Relaxed structures from a DFT study of interstitial H in amorphous In-Ga-Zn oxide (In:Ga:Zn = 1:2:1)

They can include metastable forms and reference structures, such as a clean host or a free molecule. Learned potentials proposed many of the starting structures, and made any amorphous part.

A periodic cell (Ga36HIn18O99Zn18, charge +1), relaxed in r2SCAN:
172
Lattice="12.8322 0 0 0 12.8322 0 0 0 12.8322" pbc="T T T"
Ga 2.212 12.136 0.027
Zn 7.524 1.466 0.101
Zn 2.143 2.304 0.112
O 9.549 7.112 0.204
O 6.541 7.941 0.222
O 11.849 9.092 0.287
O 8.685 10.092 0.44
O 10.594 12.4 0.611
O 12.069 6.287 0.663
O 5.801 10.377 0.686
O 4.549 0.199 0.757
O 7.701 12.497 0.752
Ga 10.09 2.737 0.906
O 4.046 8.214 0.885
O 6.377 2.77 1.02
O 1.551 3.752 1.142
O 4.335 5.352 1.057
O 1.493 7.621 1.242
O 2.895 10.794 1.221
In 12.441 0.141 1.375
O 1.655 0.681 1.394
O 11.776 2.205 1.403
Ga 7.271 9.375 1.399
Ga 4.595 11.397 1.628
Ga 9.191 11.664 1.631
O 7.332 5.562 1.777
Zn 10.49 6.396 1.893
Zn 5.05 1.654 2.005
In 5.442 6.919 2.039
Ga 2.379 9.157 1.955
Ga 11.899 9.489 2.07
Ga 0.069 3.464 2.166
Ga 7.343 3.752 2.256
Zn 3.192 4.268 2.258
O 9.004 2.944 2.399
H 7.949 6.01 2.394
O 10.629 10.71 2.68
In 0.423 6.599 2.817
O 7 8.159 2.783
O 3.679 2.552 2.942
O 0.733 9.724 2.854
O 7.662 10.638 2.903
O 8.784 0.196 2.984
O 12.045 4.873 2.959
O 11.455 7.891 2.98
Zn 2.153 1.366 3.146
O 4.846 11.108 3.439
O 2.069 5.359 3.483
O 3.304 8.649 3.499
O 12.37 12.828 3.46
O 9.615 6.012 3.625
O 5.926 0.81 3.695
Ga 7.258 12.287 3.732
O 0.633 2.575 3.812
O 6.529 3.717 3.88
O 4.795 6.1 3.859
Ga 9.299 1.646 3.964
Ga 7.515 9.248 4.199
Ga 11.264 11.527 4.24
Zn 3.025 6.864 4.425
Ga 10.281 7.554 4.414
Zn 10.716 4.586 4.493
O 10.734 2.626 4.569
Ga 12.124 1.404 4.67
Ga 4.381 9.565 4.652
O 2.356 0.345 4.773
Zn 0.607 9.304 4.81
Ga 5.854 5.117 4.949
O 0.882 7.331 4.933
In 4.308 12.61 4.852
O 9.081 8.825 4.959
O 10.347 0.078 5.079
Ga 6.218 2.191 5.107
In 1.339 4.173 5.066
O 8.033 1.831 5.329
O 6.09 9.138 5.36
O 11.834 10.309 5.453
O 7.465 11.693 5.451
O 12.405 4.927 5.887
O 3.83 7.989 6.025
O 4.109 10.827 5.982
O 6.612 6.375 6.089
O 11.057 7.46 6.059
O 5.084 1.072 6.25
O 5.627 3.705 6.168
Ga 1.724 0.922 6.433
O 12.715 0.964 6.352
O 2.756 5.341 6.373
O 2.127 2.744 6.468
O 9.442 4.443 6.484
Ga 12.683 6.721 6.535
O 1.359 9.775 6.606
In 9.168 12.234 6.614
Zn 8.972 2.649 6.843
Ga 5.562 7.737 6.784
Zn 9.753 8.853 6.842
Zn 6.702 10.587 6.888
Zn 8.188 5.782 7.099
Ga 2.786 10.679 7.231
Ga 2.83 7.02 7.271
Zn 11.151 4.441 7.393
Ga 2.906 3.954 7.579
O 8.656 10.424 7.595
In 12.515 10.427 7.597
O 2.398 12.459 7.554
O 9.306 1.076 7.885
O 1.155 7.109 7.937
Ga 5.228 0.612 8.048
Ga 5.961 3.621 7.977
O 8.713 7.437 7.995
O 10.992 11.822 7.96
O 6.231 8.946 8.084
O 4.405 6.836 8.249
In 11.647 0.891 8.331
O 11.728 6.024 8.343
O 6.073 11.837 8.276
O 6.546 1.918 8.377
O 11.1 9.11 8.418
O 11.587 2.979 8.518
O 7.151 4.85 8.557
O 4.296 3.663 8.683
O 3.355 9.944 8.833
O 0.856 1.376 8.995
O 1.811 4.297 9.128
Ga 7.559 8.296 9.229
In 10.382 7.309 9.338
Zn 5.195 10.428 9.259
Ga 0.426 3.063 9.427
In 9.831 10.613 9.374
O 4.062 0.712 9.462
O 0.614 11.148 9.532
In 7.991 1.112 9.635
In 2.112 12.701 9.714
In 0.455 5.989 9.795
O 8.855 2.989 9.88
Ga 4.82 6.935 10.015
Ga 7.984 4.555 10.16
O 6.614 7.17 10.321
O 8.977 8.853 10.347
Zn 3.447 3.991 10.405
O 11.23 0.963 10.497
Ga 2.585 9.64 10.523
O 9.313 5.827 10.58
O 8.78 12.18 10.552
In 10.684 2.978 10.837
O 12.517 4.05 10.785
O 6.076 10.055 10.922
O 11.714 7.083 10.979
O 3.916 8.33 11.022
O 4.205 5.622 11.115
Ga 12.752 10.642 11.246
O 10.923 10.828 11.161
O 6.573 0.743 11.27
O 1.001 9.121 11.325
O 3.014 11.281 11.266
In 4.511 0.98 11.491
O 1.402 6.493 11.548
O 2.347 0.855 11.686
O 7.032 4.67 11.735
Ga 10.291 12.727 11.663
In 7.178 11.483 11.901
O 3.954 2.964 11.97
Ga 10.778 5.904 12.136
In 7.762 6.587 12.112
Ga 5.165 9.03 12.299
Zn 10.044 9.1 12.29
O 9.402 1.695 12.357
Ga 0.181 7.665 12.481
Zn 5.355 4.202 12.575
O 10.273 4.187 12.599
O 0.411 11.744 12.64
In 3.079 6.614 12.675

A periodic cell (Ga36HIn18O99Zn18, charge +1), relaxed in HSE06:
172
Lattice="12.8322 0 0 0 12.8322 0 0 0 12.8322" pbc="T T T"
Ga 2.198 12.13 0.02
Zn 7.534 1.456 0.098
Zn 2.168 2.291 0.129
O 9.538 7.11 0.187
O 6.549 7.946 0.216
O 11.848 9.089 0.298
O 8.691 10.086 0.466
O 10.602 12.406 0.607
O 12.054 6.293 0.653
O 5.793 10.369 0.703
O 7.715 12.482 0.738
O 4.56 0.189 0.755
Ga 10.101 2.745 0.906
O 4.052 8.189 0.875
O 6.395 2.765 1.025
O 4.328 5.357 1.045
O 1.557 3.746 1.139
O 2.89 10.78 1.205
O 1.484 7.625 1.255
In 12.44 0.154 1.371
O 1.647 0.668 1.393
O 11.785 2.216 1.402
Ga 7.263 9.382 1.405
Ga 4.581 11.392 1.628
Ga 9.202 11.664 1.622
O 7.328 5.55 1.804
Zn 10.492 6.43 1.882
Zn 5.073 1.638 2.009
In 5.446 6.906 2.024
Ga 2.363 9.16 1.965
Ga 11.902 9.492 2.076
Ga 0.083 3.467 2.166
Ga 7.351 3.742 2.267
Zn 3.191 4.273 2.259
O 9.008 2.931 2.394
H 7.942 6.001 2.412
O 10.636 10.715 2.679
In 0.433 6.608 2.837
O 6.988 8.151 2.77
O 3.681 2.543 2.901
O 0.729 9.733 2.861
O 7.64 10.625 2.93
O 8.786 0.182 2.98
O 12.082 4.882 2.96
O 11.462 7.896 2.986
Zn 2.159 1.37 3.142
O 4.807 11.115 3.44
O 12.356 0.009 3.452
O 2.073 5.36 3.498
O 3.307 8.649 3.491
O 9.641 6.014 3.618
O 5.934 0.789 3.711
O 0.641 2.583 3.816
O 4.814 6.084 3.843
Ga 7.277 12.278 3.752
O 6.526 3.7 3.882
Ga 9.309 1.632 3.96
Ga 7.504 9.215 4.194
Ga 11.262 11.537 4.237
Zn 3.052 6.862 4.414
Ga 10.291 7.55 4.418
Zn 10.739 4.581 4.473
O 10.741 2.619 4.552
Ga 4.373 9.575 4.642
Ga 12.135 1.41 4.668
O 2.378 0.361 4.773
Zn 0.594 9.312 4.824
Ga 5.859 5.103 4.946
O 0.879 7.339 4.928
In 4.313 12.604 4.867
O 9.064 8.793 4.96
O 10.338 0.076 5.079
Ga 6.229 2.176 5.111
In 1.338 4.178 5.068
O 8.044 1.835 5.315
O 6.078 9.141 5.352
O 11.825 10.328 5.456
O 7.478 11.716 5.475
O 12.416 4.937 5.886
O 3.826 7.973 6.017
O 4.075 10.822 5.972
O 6.598 6.367 6.091
O 11.075 7.472 6.056
O 5.655 3.692 6.169
O 12.717 0.959 6.347
O 5.092 1.062 6.256
Ga 1.723 0.921 6.422
O 2.754 5.329 6.38
O 2.107 2.747 6.471
O 9.445 4.438 6.503
Ga 12.694 6.726 6.53
O 1.337 9.801 6.622
In 9.183 12.239 6.623
Zn 8.98 2.64 6.83
Ga 5.555 7.739 6.775
Zn 9.755 8.85 6.84
Zn 6.722 10.589 6.894
Zn 8.174 5.768 7.106
Ga 2.773 10.69 7.24
Ga 2.833 7.007 7.267
Zn 11.159 4.456 7.394
Ga 2.884 3.948 7.586
O 8.676 10.434 7.597
In 12.5 10.435 7.605
O 2.399 12.473 7.556
O 9.292 1.072 7.89
O 1.161 7.094 7.93
Ga 5.955 3.604 7.98
O 8.728 7.423 7.994
O 10.994 11.834 7.973
Ga 5.226 0.599 8.056
O 6.245 8.939 8.07
In 11.656 0.89 8.341
O 4.402 6.858 8.251
O 6.049 11.819 8.268
O 6.533 1.906 8.402
O 11.734 6.032 8.353
O 11.097 9.12 8.423
O 11.592 2.968 8.494
O 7.148 4.824 8.566
O 4.286 3.66 8.669
O 3.342 9.949 8.835
O 0.842 1.372 9.024
O 1.799 4.292 9.133
Ga 7.571 8.284 9.206
In 10.39 7.314 9.335
Zn 5.191 10.413 9.262
Ga 0.413 3.065 9.416
In 9.83 10.614 9.377
O 4.064 0.694 9.473
O 0.605 11.167 9.525
In 7.995 1.117 9.639
In 2.112 12.707 9.717
In 0.449 5.987 9.803
O 8.848 2.985 9.915
Ga 4.813 6.955 10.014
Ga 7.983 4.555 10.168
O 6.607 7.191 10.309
O 8.973 8.858 10.328
Zn 3.469 4 10.399
O 11.214 0.973 10.495
Ga 2.576 9.641 10.523
O 9.303 5.838 10.573
O 8.776 12.184 10.554
In 10.681 2.974 10.843
O 12.494 4.053 10.762
O 6.055 10.084 10.946
O 11.709 7.077 10.973
O 3.919 8.35 11.02
O 4.185 5.645 11.102
Ga 12.753 10.658 11.234
O 10.923 10.835 11.154
O 6.572 0.738 11.269
O 0.985 9.129 11.312
O 2.982 11.282 11.258
In 4.514 0.977 11.491
O 1.398 6.51 11.549
O 2.364 0.85 11.693
O 7.023 4.706 11.731
Ga 10.289 12.729 11.662
In 7.172 11.493 11.896
O 3.977 2.958 11.954
Ga 10.77 5.906 12.129
In 7.76 6.615 12.081
Ga 5.165 9.03 12.308
Zn 10.045 9.105 12.302
O 9.412 1.696 12.37
Ga 0.172 7.667 12.483
Zn 5.365 4.194 12.588
O 10.282 4.184 12.589
O 0.399 11.754 12.635
In 3.075 6.616 12.669

A periodic cell (Ga36HIn18O99Zn18, charge -1), relaxed in r2SCAN:
172
Lattice="12.8322 0 0 0 12.8322 0 0 0 12.8322" pbc="T T T"
Ga 2.246 12.177 0.033
Zn 7.554 1.492 0.081
Zn 2.112 2.35 0.064
O 6.713 7.99 0.138
O 9.468 7.287 0.157
O 11.897 9.056 0.363
O 8.755 10.19 0.412
O 12.454 6.236 0.639
O 10.611 12.443 0.616
O 4.536 0.166 0.727
O 5.884 10.351 0.706
Ga 10.097 2.822 0.828
O 7.706 12.543 0.799
O 6.314 2.724 0.949
O 4.269 8.131 0.859
O 4.317 5.301 1.021
O 1.513 3.708 1.206
O 1.608 7.759 1.196
O 2.932 10.793 1.207
In 12.459 0.144 1.383
O 1.67 0.699 1.393
O 11.733 2.212 1.423
Ga 7.409 9.344 1.353
O 7.311 5.519 1.508
Ga 4.646 11.361 1.608
Ga 9.232 11.694 1.641
H 10.212 5.408 1.655
In 5.635 6.822 1.912
Zn 5.031 1.628 1.978
Ga 2.305 9.265 2.04
Ga 7.276 3.795 2.115
Ga 11.926 9.421 2.147
Zn 3.176 4.272 2.245
Zn 8.986 6.331 2.232
O 8.923 2.91 2.282
Ga 0.058 3.365 2.267
In 0.355 6.48 2.526
O 7.444 7.997 2.684
O 10.656 10.678 2.691
O 3.696 2.561 2.939
O 7.682 10.586 2.905
O 8.836 0.152 3.046
O 0.735 9.796 2.96
Zn 2.176 1.362 3.162
O 11.671 7.859 3.152
O 12.258 4.765 3.266
O 2.075 5.491 3.415
O 4.899 11.127 3.425
O 3.319 8.728 3.485
O 12.399 12.798 3.454
O 5.952 0.809 3.653
Ga 7.268 12.244 3.723
Ga 9.241 1.746 3.847
O 6.55 3.754 3.788
O 4.906 6.179 3.769
O 0.655 2.489 3.875
O 9.519 6.062 4.123
Ga 7.671 9.146 4.158
Zn 3.112 6.906 4.296
Ga 11.333 11.47 4.252
O 10.723 2.608 4.497
Ga 10.457 7.581 4.516
Zn 10.725 4.601 4.596
Ga 4.469 9.549 4.649
Ga 12.07 1.334 4.704
O 2.393 0.321 4.771
In 4.345 12.605 4.849
Ga 5.901 5.149 4.881
Zn 0.663 9.193 4.908
Ga 6.22 2.213 5.021
In 1.234 4.289 4.992
O 9.252 8.921 4.971
O 10.446 0.021 5.115
O 6.201 9.113 5.248
O 8.037 1.89 5.262
O 1.188 7.363 5.454
O 11.936 10.288 5.483
O 7.463 11.762 5.471
O 3.902 8.038 5.931
O 12.391 4.954 6.037
O 4.218 10.823 5.991
O 5.613 3.715 6.062
O 6.605 6.376 6.082
O 5.111 1.099 6.216
O 11.195 7.573 6.18
O 2.769 5.361 6.274
O 12.738 0.938 6.373
Ga 1.753 0.975 6.41
O 2.083 2.802 6.404
O 9.449 4.379 6.557
In 9.213 12.193 6.597
O 1.436 9.81 6.702
Ga 12.685 6.706 6.787
Ga 5.507 7.674 6.827
Zn 6.725 10.554 6.829
Zn 8.932 2.597 6.854
Zn 9.785 8.828 6.916
Zn 8.223 5.794 7.041
Ga 2.616 7.132 7.01
Ga 2.867 10.746 7.23
Ga 2.893 4.016 7.496
Zn 11.121 4.422 7.489
O 2.541 12.542 7.514
O 8.678 10.408 7.592
In 12.532 10.384 7.633
O 9.32 1.032 7.871
Ga 5.936 3.606 7.871
Ga 5.262 0.612 8.008
O 8.752 7.422 7.98
O 6.236 8.947 8.029
O 11.005 11.789 7.981
O 1.168 7.062 8.14
O 4.262 6.908 8.161
O 6.138 11.853 8.235
In 11.696 0.846 8.347
O 6.579 1.931 8.322
O 7.103 4.845 8.442
O 11.681 5.989 8.477
O 11.137 9.094 8.537
O 11.635 2.948 8.565
O 4.282 3.635 8.591
O 0.921 1.341 8.937
O 3.403 10.074 8.869
O 1.838 4.298 9.073
Ga 7.558 8.258 9.177
Zn 5.266 10.469 9.248
Ga 0.527 3.018 9.398
In 9.827 10.607 9.399
O 4.14 0.705 9.466
In 10.368 7.295 9.505
O 0.609 11.253 9.502
In 8.003 1.109 9.614
In 2.193 12.703 9.688
O 8.891 2.984 9.79
In 0.423 5.915 9.922
Ga 4.725 6.974 9.918
Ga 7.935 4.513 10.031
Zn 3.468 4.026 10.324
O 6.515 7.219 10.263
O 8.922 8.88 10.318
O 9.117 5.858 10.44
O 11.27 0.977 10.498
Ga 2.626 9.665 10.537
O 8.802 12.198 10.565
In 10.747 3.042 10.737
O 12.69 3.934 10.824
O 6.09 10.126 10.931
O 3.937 8.379 11.018
O 4.195 5.652 11.056
O 11.657 6.995 11.167
Ga 12.775 10.734 11.203
O 10.941 10.837 11.186
O 6.597 0.755 11.258
O 0.986 9.193 11.258
O 3.015 11.316 11.279
In 4.535 1.018 11.492
O 1.519 6.622 11.482
O 6.975 4.601 11.599
O 2.357 0.887 11.669
Ga 10.3 12.78 11.668
O 3.921 2.991 11.908
In 7.216 11.509 11.939
In 7.776 6.52 11.988
O 9.412 1.721 12.312
Ga 5.271 9.004 12.269
Zn 10.106 9.11 12.321
Ga 0.251 7.727 12.408
Zn 5.339 4.211 12.515
O 10.326 4.204 12.452
O 0.439 11.769 12.644
In 3.141 6.664 12.681
Ga 10.803 5.975 12.784

A periodic cell (Ga36HIn18O99Zn18, charge -1), relaxed in HSE06:
172
Lattice="12.8322 0 0 0 12.8322 0 0 0 12.8322" pbc="T T T"
Ga 2.23 12.188 0.038
Zn 2.128 2.358 0.079
O 6.78 8.019 0.111
Zn 7.623 1.517 0.162
O 9.527 7.014 0.329
O 11.891 9.046 0.385
O 8.762 10.141 0.474
O 12.395 6.259 0.595
O 10.616 12.389 0.613
O 4.519 0.145 0.734
O 5.865 10.363 0.691
O 4.322 8.082 0.808
O 7.755 12.531 0.792
O 6.26 2.717 0.936
Ga 10.11 3.077 0.912
O 4.319 5.3 1.007
O 1.51 3.719 1.212
O 1.6 7.771 1.191
O 2.903 10.78 1.203
In 12.43 0.188 1.37
O 1.641 0.706 1.395
O 11.72 2.251 1.401
Ga 7.355 9.364 1.382
O 7.328 5.48 1.571
Ga 4.616 11.338 1.609
Ga 9.241 11.66 1.664
H 10.186 4.602 1.782
In 5.638 6.794 1.933
Zn 5.019 1.6 1.989
Ga 7.2 3.754 2.148
Zn 9.203 6.024 2.064
Ga 2.266 9.28 2.067
O 8.74 2.707 2.232
Zn 3.179 4.282 2.25
Ga 11.915 9.404 2.168
Ga 0.065 3.345 2.272
In 0.347 6.452 2.464
O 7.173 8.078 2.716
O 10.65 10.648 2.715
O 3.677 2.552 2.916
O 7.662 10.591 2.937
O 0.714 9.802 2.983
O 8.884 0.078 3.1
O 11.697 7.834 3.147
Zn 2.159 1.363 3.164
O 12.308 4.762 3.272
O 2.058 5.508 3.408
O 4.847 11.116 3.427
O 12.365 12.801 3.439
O 3.321 8.719 3.466
O 5.961 0.781 3.671
Ga 9.203 1.734 3.808
O 6.491 3.72 3.819
O 4.877 6.114 3.767
Ga 7.292 12.239 3.76
O 0.641 2.483 3.889
O 9.605 6.006 3.951
Ga 7.596 9.136 4.17
Zn 3.119 6.902 4.286
Ga 11.321 11.468 4.255
O 10.697 2.585 4.453
Ga 10.435 7.545 4.465
Zn 10.769 4.57 4.589
Ga 12.044 1.318 4.713
Ga 4.436 9.557 4.656
O 2.409 0.329 4.77
Ga 5.873 5.131 4.909
O 9.185 8.827 4.939
Zn 0.64 9.207 4.932
In 4.349 12.598 4.854
Ga 6.22 2.195 5.049
In 1.234 4.294 4.975
O 10.481 0.007 5.167
O 8.038 1.876 5.258
O 6.165 9.147 5.31
O 1.185 7.389 5.488
O 11.885 10.273 5.495
O 7.479 11.775 5.507
O 3.894 8.038 5.919
O 12.406 4.949 6.032
O 4.162 10.835 5.982
O 5.65 3.705 6.106
O 6.588 6.377 6.084
O 11.15 7.516 6.139
O 5.11 1.088 6.225
O 2.771 5.367 6.256
Ga 1.761 0.991 6.389
O 12.749 0.962 6.381
O 2.092 2.817 6.389
O 9.456 4.397 6.55
In 9.213 12.227 6.623
O 1.404 9.886 6.701
Zn 8.951 2.603 6.821
Ga 12.678 6.715 6.76
Ga 5.509 7.706 6.817
Zn 9.782 8.848 6.865
Zn 6.745 10.565 6.861
Ga 2.618 7.13 6.997
Zn 8.201 5.796 7.061
Ga 2.845 10.789 7.247
Ga 2.913 4.024 7.471
Zn 11.128 4.441 7.487
O 2.541 12.587 7.529
O 8.702 10.434 7.602
In 12.514 10.428 7.63
O 9.301 1.056 7.887
Ga 5.958 3.605 7.911
Ga 5.252 0.61 8.024
O 8.744 7.442 7.972
O 11.007 11.825 8.01
O 4.266 6.934 8.149
O 1.171 7.076 8.126
O 6.248 8.946 8.054
O 6.107 11.848 8.237
In 11.726 0.855 8.368
O 6.562 1.922 8.361
O 7.136 4.832 8.479
O 11.698 6.011 8.462
O 11.125 9.122 8.482
O 11.635 2.948 8.552
O 4.29 3.651 8.577
O 3.387 10.097 8.87
O 0.91 1.368 8.988
O 1.854 4.318 9.037
Ga 7.571 8.26 9.2
Zn 5.259 10.455 9.254
Ga 0.531 3.065 9.363
In 10.378 7.337 9.422
In 9.835 10.632 9.408
O 4.146 0.707 9.493
O 0.609 11.294 9.494
In 8.002 1.143 9.637
In 2.197 12.735 9.706
O 8.903 2.999 9.827
In 0.481 5.961 9.874
Ga 4.739 6.996 9.9
Ga 7.985 4.545 10.069
Zn 3.487 4.038 10.305
O 6.522 7.228 10.276
O 8.955 8.886 10.321
O 11.269 0.976 10.516
O 9.138 5.939 10.452
Ga 2.636 9.688 10.546
O 8.815 12.24 10.6
In 10.783 3.011 10.725
O 12.695 4.007 10.764
O 6.118 10.15 10.933
O 4.186 5.676 11.024
O 3.962 8.411 10.992
O 11.692 7.084 11.076
O 10.953 10.79 11.169
Ga 12.782 10.777 11.186
O 6.61 0.776 11.296
O 0.993 9.229 11.264
O 2.998 11.337 11.281
In 4.548 1.03 11.511
O 1.519 6.643 11.49
O 7 4.639 11.615
Ga 10.237 0.077 11.737
O 2.378 0.896 11.687
O 3.93 3 11.883
In 7.197 11.548 11.945
In 7.804 6.528 12.027
Ga 5.315 8.987 12.247
O 10.357 4.259 12.297
Zn 10.156 9.241 12.316
O 9.47 1.813 12.394
Ga 10.909 5.989 12.427
Ga 0.29 7.773 12.426
Zn 5.356 4.194 12.52
O 0.426 11.801 12.637
In 3.169 6.661 12.654

A periodic cell (Ga36HIn18O99Zn18, charge -1), relaxed in r2SCAN:
172
Lattice="12.8322 0 0 0 12.8322 0 0 0 12.8322" pbc="T T T"
Ga 2.234 12.14 0
Zn 2.146 2.307 0.085
O 6.772 8.003 0.158
O 11.855 9.098 0.298
O 9.482 7.075 0.43
O 8.768 10.159 0.453
O 10.614 12.478 0.574
O 4.546 0.153 0.7
O 5.874 10.354 0.673
O 7.74 12.538 0.708
O 12.394 6.315 0.797
O 6.33 2.685 0.872
Ga 10.088 2.781 0.906
O 4.3 8.066 0.854
O 1.521 3.71 1.144
O 4.309 5.248 1.054
O 2.948 10.737 1.121
O 1.601 7.768 1.223
In 12.455 0.13 1.366
O 1.652 0.636 1.368
Ga 7.376 9.375 1.383
O 11.738 2.199 1.457
O 7.303 5.48 1.5
Ga 4.629 11.359 1.587
Ga 9.236 11.727 1.585
Zn 5.073 1.633 1.991
In 5.592 6.779 1.972
Ga 7.21 3.745 2.142
Ga 2.296 9.285 2.054
Ga 11.905 9.523 2.07
Ga 0.086 3.401 2.217
O 8.92 2.971 2.342
Zn 3.19 4.183 2.273
Zn 8.811 6.523 2.277
In 0.361 6.585 2.744
O 7.385 8.016 2.719
O 10.617 10.747 2.654
O 3.581 2.41 2.836
O 0.717 9.934 2.867
O 7.598 10.582 2.938
O 8.808 0.176 2.987
O 11.633 8.028 3.107
Zn 2.092 1.252 3.16
O 12.272 4.767 3.238
O 2.132 5.402 3.431
O 4.748 11.065 3.404
O 12.376 12.818 3.448
O 6.099 3.477 3.541
O 3.245 8.673 3.518
O 5.912 0.687 3.649
O 0.63 2.478 3.843
O 9.785 6.115 3.836
Ga 7.293 12.252 3.75
Ga 9.231 1.739 3.854
O 4.975 6.219 3.859
H 7.716 5.295 4.24
Ga 7.589 9.164 4.206
Ga 11.282 11.512 4.228
Zn 3.15 6.816 4.37
O 10.686 2.63 4.55
Ga 10.476 7.681 4.478
Zn 10.75 4.613 4.584
Ga 4.384 9.547 4.648
Ga 12.053 1.369 4.684
O 2.33 0.268 4.793
Ga 6.251 5.223 4.784
Zn 0.601 9.274 4.796
In 4.301 12.591 4.827
Ga 6.143 2.23 4.962
In 1.223 4.242 4.961
O 0.9 7.327 4.966
O 9.166 8.882 5.011
O 10.385 0.063 5.078
O 7.979 1.918 5.202
O 6.118 9.14 5.297
O 11.846 10.305 5.453
O 7.497 11.737 5.488
O 5.828 3.792 6.012
O 12.4 4.952 6.022
O 3.827 8.033 6.018
O 4.154 10.825 5.991
O 5.032 1.143 6.185
O 6.579 6.461 6.238
O 11.121 7.529 6.179
O 2.681 5.407 6.318
Ga 1.71 0.96 6.414
O 12.695 0.97 6.362
O 2.079 2.791 6.381
O 9.461 4.471 6.537
Ga 12.739 6.753 6.554
O 1.364 9.79 6.611
In 9.227 12.206 6.614
Zn 8.933 2.667 6.731
Ga 5.515 7.763 6.854
Zn 9.731 8.806 6.943
Zn 6.715 10.594 6.874
Zn 8.187 5.837 7.093
Ga 2.77 7.07 7.229
Ga 2.794 10.708 7.21
Ga 2.838 4.008 7.493
Zn 11.121 4.498 7.5
O 2.437 12.496 7.523
O 8.662 10.428 7.627
In 12.497 10.395 7.602
O 9.309 1.108 7.811
Ga 5.955 3.663 7.82
Ga 5.216 0.664 7.985
O 1.124 7.129 7.978
O 10.995 11.829 7.975
O 8.723 7.457 8.092
O 6.235 8.994 8.108
O 6.066 11.888 8.234
In 11.646 0.916 8.326
O 6.537 1.964 8.314
O 4.313 6.911 8.268
O 4.283 3.699 8.53
O 7.119 4.86 8.495
O 11.686 6.017 8.533
O 11.113 9.107 8.531
O 11.606 3.005 8.569
O 3.361 9.995 8.828
O 0.886 1.383 8.937
O 1.808 4.312 9.091
Zn 5.208 10.476 9.241
Ga 7.531 8.302 9.3
O 4.072 0.76 9.427
Ga 0.466 3.049 9.433
In 9.831 10.616 9.4
In 10.352 7.29 9.516
O 0.597 11.212 9.486
In 7.987 1.136 9.552
In 2.137 12.717 9.676
O 8.881 2.993 9.848
In 0.423 5.949 9.904
Ga 4.764 6.95 10.02
Ga 7.933 4.531 10.072
Zn 3.499 3.993 10.296
O 6.546 7.189 10.359
O 8.971 8.881 10.427
O 11.263 1.032 10.487
Ga 2.624 9.65 10.53
O 8.804 12.232 10.524
O 9.161 5.834 10.571
In 10.7 3.081 10.83
O 12.62 3.984 10.853
O 6.128 10.07 10.885
O 3.943 8.378 11.04
O 4.159 5.622 11.098
O 6.578 0.726 11.195
O 11.637 7.036 11.214
Ga 12.766 10.694 11.189
O 10.94 10.887 11.163
O 3.024 11.316 11.222
O 0.992 9.162 11.262
In 4.517 0.98 11.465
O 1.473 6.59 11.525
O 6.946 4.568 11.614
Ga 10.318 12.787 11.621
O 2.336 0.86 11.66
O 3.913 2.955 11.876
In 7.201 11.502 11.878
In 7.779 6.419 12.137
O 9.431 1.773 12.324
Ga 5.299 8.963 12.276
Zn 10.063 9.099 12.304
Zn 5.317 4.153 12.541
Ga 0.272 7.737 12.5
O 0.43 11.731 12.623
O 10.34 4.255 12.653
Ga 10.902 6.002 12.663
In 3.109 6.603 12.737
Zn 7.551 1.492 12.822
